Relaxed surfaces of AsAg3O4 (P-43n)

Miller indices refer to the conventional cell with roughly a = 6.1 Å. A slab's termination, or an adsorbate's site, needn't be the most stable one. Unless it was free, the lattice is the bulk crystal's, which may come from another functional.

A (110) slab (18 Ag, 6 As and 24 O atoms), relaxed in r2SCAN:
48
Lattice="6.1395 0 0 0 8.6826 0 0 0 27.4239" pbc="T T F"
Ag 3.443 5.98 7.928
O 1.552 4.437 8.054
O 4.148 8.398 8.09
Ag 6.087 0.737 8.507
Ag 3.318 3.328 8.785
O 5.452 3.022 8.968
O 2.025 1.278 9.119
O 5.455 5.775 9.139
As 0.298 4.396 9.187
As 3.105 8.681 9.389
O 2.209 7.267 9.702
Ag 6.041 7.461 10.519
O 4.06 0.314 10.783
O 1.002 4.286 10.76
Ag 3.22 5.611 10.784
Ag 1.144 2.179 11.432
Ag 4.203 2.347 11.487
O 0.949 0.088 12.244
O 4.067 4.327 12.421
Ag 0.045 5.466 12.545
Ag 3.047 7.792 12.697
As 6.093 0.046 13.632
O 5.147 7.324 13.607
O 5.157 1.447 13.721
O 2.087 5.788 13.703
O 2.077 2.983 13.817
As 3.024 4.388 13.792
Ag 6.117 3.45 14.727
Ag 3.115 1.124 14.879
O 0.997 8.669 15.003
O 4.019 4.429 15.18
Ag 1.133 6.688 15.937
Ag 4.214 6.521 15.992
Ag 0.151 1.269 16.639
O 0.991 4.655 16.641
O 4.071 8.627 16.664
Ag 2.972 3.12 16.905
O 5.278 2.926 17.722
As 0.035 4.339 18.035
As 3.368 0.054 18.237
O 2.386 1.434 18.285
O 5.095 5.62 18.305
O 2.382 7.363 18.456
Ag 0.248 7.669 18.639
Ag 3.018 5.078 18.917
O 1.079 4.057 19.334
O 4.622 0.096 19.37
Ag 0.373 1.638 19.496

A (110) slab (18 Ag, 6 As and 24 O atoms), relaxed in r2SCAN with the first 16 atoms held:
48
Lattice="6.1395 0 0 0 8.6826 0 0 0 26.6429" pbc="T T F"
Ag 1.535 2.171 11.541
Ag 4.605 2.171 11.541
O 0.983 0 12.322
O 4.052 4.341 12.322
Ag 0 5.427 12.627
Ag 3.07 7.597 12.627
As 0 0 13.712
O 5.157 1.39 13.712
O 2.087 2.952 13.712
As 3.07 4.341 13.712
O 2.087 5.731 13.712
O 5.157 7.293 13.712
Ag 3.07 1.085 14.797
Ag 0 3.256 14.797
O 0.983 0 15.102
O 4.052 4.341 15.102
Ag 3.595 6.152 7.683
Ag 0.525 6.872 7.683
O 1.023 4.449 7.959
O 4.093 8.574 7.959
Ag 6.026 0.817 8.518
Ag 2.957 3.524 8.518
O 1.95 1.354 9.113
O 5.02 2.988 9.113
As 3.03 0.043 9.284
As 6.099 4.299 9.284
O 5.184 5.75 9.368
O 2.114 7.274 9.368
O 3.921 0.162 10.727
O 0.851 4.179 10.727
Ag 2.944 5.522 10.667
Ag 6.014 7.502 10.667
Ag 4.364 6.406 15.978
Ag 1.295 6.618 15.978
O 0.979 4.486 16.511
O 4.049 8.538 16.511
Ag 0.095 1.254 16.905
Ag 3.164 3.087 16.905
O 2.256 1.359 17.963
O 5.326 2.982 17.963
As 0.181 4.345 18.04
As 3.251 8.678 18.04
O 5.262 5.698 18.214
O 2.192 7.326 18.214
Ag 3.226 5.204 18.727
Ag 0.157 7.82 18.727
O 1.345 4.367 19.237
O 4.414 8.657 19.237

A (100) slab (24 Ag, 8 As and 32 O atoms), relaxed in r2SCAN:
64
Lattice="8.6826 0 0 0 8.6826 0 0 0 26.679" pbc="T T F"
O 0.096 5.794 7.734
O 4.246 7.23 7.734
O 4.171 1.444 7.766
Ag 2.171 2.171 7.782
O 0.17 2.897 7.766
As 0.04 4.387 8.626
As 4.301 8.637 8.626
Ag 7.578 1.258 8.77
Ag 5.445 3.084 8.77
Ag 3.176 5.545 8.759
Ag 1.165 7.479 8.759
O 5.774 0.084 9.505
O 7.25 4.258 9.505
O 1.404 4.388 9.696
O 2.937 8.636 9.696
Ag 6.512 6.512 10.191
Ag 2.171 2.171 10.694
O 4.415 5.717 10.828
O 8.609 7.307 10.828
O 0.072 1.388 10.903
O 4.269 2.953 10.903
Ag 5.476 1.117 11.714
Ag 7.548 3.224 11.714
Ag 0.985 5.25 11.746
Ag 3.356 7.774 11.746
As 4.369 4.371 11.856
As 8.655 8.652 11.856
O 7.224 0.022 12.785
O 5.8 4.319 12.785
O 3.021 4.432 12.884
O 1.321 8.592 12.884
Ag 6.512 6.512 13.108
Ag 2.171 2.171 13.571
O 0.091 5.662 13.795
O 4.25 7.362 13.795
O 4.363 1.459 13.895
O 8.661 2.882 13.895
As 4.311 0.027 14.823
As 0.03 4.314 14.823
Ag 3.433 5.326 14.933
Ag 0.909 7.697 14.933
Ag 7.565 1.134 14.965
Ag 5.458 3.207 14.965
O 7.295 4.413 15.777
O 5.729 8.611 15.777
O 2.966 0.074 15.852
O 1.375 4.268 15.852
Ag 6.512 6.512 15.985
Ag 2.171 2.171 16.488
O 4.295 5.745 16.983
O 0.047 7.279 16.983
O 8.599 1.432 17.174
O 4.425 2.909 17.174
Ag 5.599 1.104 17.909
Ag 7.425 3.237 17.909
Ag 1.203 5.507 17.92
Ag 3.138 7.517 17.92
As 4.296 4.382 18.053
As 0.046 8.642 18.053
O 2.888 4.437 18.945
O 5.785 4.511 18.913
Ag 6.512 6.512 18.897
O 7.238 8.513 18.913
O 1.453 8.587 18.945

A (310) slab (36 Ag, 12 As and 48 O atoms), relaxed in r2SCAN with the first 46 atoms held:
96
Lattice="6.1395 0 0 0 19.4149 0 0 0 28.5348" pbc="T T F"
O 0.983 9.086 11.627
O 4.052 18.793 11.627
O 5.157 2.64 11.704
O 2.087 12.347 11.704
Ag 3.07 10.193 11.841
Ag 0 15.047 11.841
As 0 3.883 12.326
As 3.07 13.59 12.326
Ag 0 12.134 12.811
Ag 3.07 16.988 12.811
O 5.157 5.126 12.947
O 2.087 14.833 12.947
O 4.052 8.387 13.024
O 0.983 18.095 13.024
Ag 1.535 0.971 13.297
Ag 4.605 0.971 13.297
O 0.983 3.261 13.569
O 2.087 6.523 13.646
O 4.052 12.969 13.569
O 5.157 16.23 13.646
Ag 3.07 4.368 13.782
Ag 0 9.222 13.782
As 3.07 7.766 14.267
As 0 17.473 14.267
Ag 0 6.31 14.753
Ag 3.07 11.164 14.753
O 2.087 9.009 14.889
O 5.157 18.716 14.889
O 4.052 2.563 14.966
O 0.983 12.27 14.966
Ag 1.535 14.561 15.238
Ag 4.605 14.561 15.238
O 4.052 7.144 15.51
O 0.983 16.852 15.51
O 2.087 0.699 15.587
O 5.157 10.406 15.587
Ag 0 3.398 15.724
Ag 3.07 17.959 15.724
As 3.07 1.941 16.209
As 0 11.649 16.209
Ag 0 0.485 16.694
Ag 3.07 5.339 16.694
O 2.087 3.184 16.83
O 5.157 12.892 16.83
O 0.983 6.446 16.907
O 4.052 16.153 16.907
O 0.201 16.512 7.205
Ag 2.355 17.254 7.562
O 5.024 14.06 7.886
Ag 5.171 18.121 8.118
As 6.139 15.22 8.331
O 1.512 14.54 8.705
O 4.274 0.424 9.08
O 0.931 10.27 9.112
Ag 1.518 12.35 9.233
Ag 4.83 12.486 9.433
Ag 3.285 15.56 9.494
O 5.507 16.05 9.707
O 2.183 18.094 9.666
O 5.153 8.313 9.884
Ag 0.037 1.092 10.11
As 6.115 9.621 10.325
As 3.156 19.333 10.288
O 2.15 1.212 10.758
Ag 0.144 17.812 10.904
O 5.124 10.906 10.957
O 1.061 4.507 11.142
O 4.103 14.199 11.146
Ag 3.04 3.406 11.197
Ag 1.461 6.841 11.385
Ag 4.809 6.801 11.406
Ag 1.757 8.673 17.225
Ag 4.809 8.772 17.22
O 4.071 1.186 17.401
O 1.034 11.078 17.426
Ag 3.052 12.116 17.39
O 5.218 4.552 17.528
Ag 0.003 16.946 17.648
O 1.886 14.522 17.658
As 0 5.81 18.173
As 3.01 15.684 18.189
Ag 3.106 18.921 18.287
Ag 5.995 14.22 18.603
O 5.01 7.039 18.675
O 2.133 17.054 18.727
O 4.23 10.626 18.876
Ag 2.968 6.433 19.234
O 3.976 14.99 19.417
O 1.008 5.544 19.488
O 2.118 8.837 19.51
Ag 0.162 11.189 19.68
As 3.236 9.973 20.134
Ag 3.121 13.131 20.079
Ag 6.128 8.479 20.294
O 2.248 11.301 20.662
O 4.258 9.312 21.268

A (211) slab (30 Ag, 10 As and 40 O atoms), relaxed in r2SCAN with the first 32 atoms held:
80
Lattice="8.6826 0 0 0 10.634 0 0 0 26.8328" pbc="T T F"
Ag 3.256 0.886 11.135
Ag 5.427 6.203 11.135
O 0 1.205 12.113
O 0 6.522 12.113
O 2.952 2.977 12.213
O 5.731 2.977 12.213
O 2.952 8.294 12.213
O 5.731 8.294 12.213
Ag 7.597 4.431 12.389
Ag 1.085 9.748 12.389
Ag 6.512 0.886 13.015
As 4.341 3.545 13.015
O 4.341 5.247 13.015
Ag 2.171 6.203 13.015
As 4.341 8.862 13.015
O 4.341 10.564 13.015
Ag 1.085 2.658 13.642
Ag 7.597 7.975 13.642
O 4.341 2.977 14.62
O 4.341 8.294 14.62
O 1.39 4.75 14.719
O 7.293 4.75 14.719
O 1.39 10.067 14.719
O 7.293 10.067 14.719
Ag 3.256 0.886 14.895
Ag 5.427 6.203 14.895
As 0 0 15.522
O 0 1.702 15.522
Ag 6.512 2.658 15.522
As 0 5.317 15.522
O 0 7.019 15.522
Ag 2.171 7.975 15.522
O 3.243 4.322 7.155
O 5.44 9.639 7.155
O 6.011 4.861 7.384
O 2.672 10.178 7.384
Ag 1.282 5.132 7.878
Ag 7.401 10.449 7.878
O 4.585 1.479 8.01
As 4.474 5.153 8.01
O 4.098 6.796 8.01
As 4.208 10.47 8.01
Ag 2.502 2.603 8.3
Ag 6.181 7.92 8.3
Ag 7.376 4.208 8.852
Ag 1.307 9.525 8.852
O 7.369 1.171 9.683
O 1.441 1.299 9.716
O 4.443 4.628 9.664
O 1.314 6.488 9.683
O 7.241 6.616 9.716
O 4.24 9.945 9.664
Ag 5.299 2.433 9.918
Ag 3.384 7.75 9.918
As 0.029 1.786 10.508
O 8.633 3.497 10.484
As 8.653 7.103 10.508
O 0.05 8.814 10.484
Ag 2.274 4.51 10.583
Ag 6.409 9.827 10.583
Ag 3.298 4.299 16.21
Ag 5.384 9.616 16.21
O 4.941 1.214 16.549
O 3.742 6.531 16.549
O 8.636 4.693 17.137
O 0.047 10.01 17.137
Ag 1.3 2.671 17.329
Ag 7.382 7.988 17.329
Ag 6.405 4.437 17.759
Ag 2.278 9.754 17.759
O 4.473 3.486 18.039
O 4.209 8.803 18.039
As 4.407 1.785 18.082
As 4.275 7.102 18.082
Ag 7.039 0.186 18.262
O 2.765 1.361 18.273
Ag 1.644 5.503 18.262
O 5.917 6.678 18.273
O 5.441 1.14 19.239
O 3.242 6.457 19.239
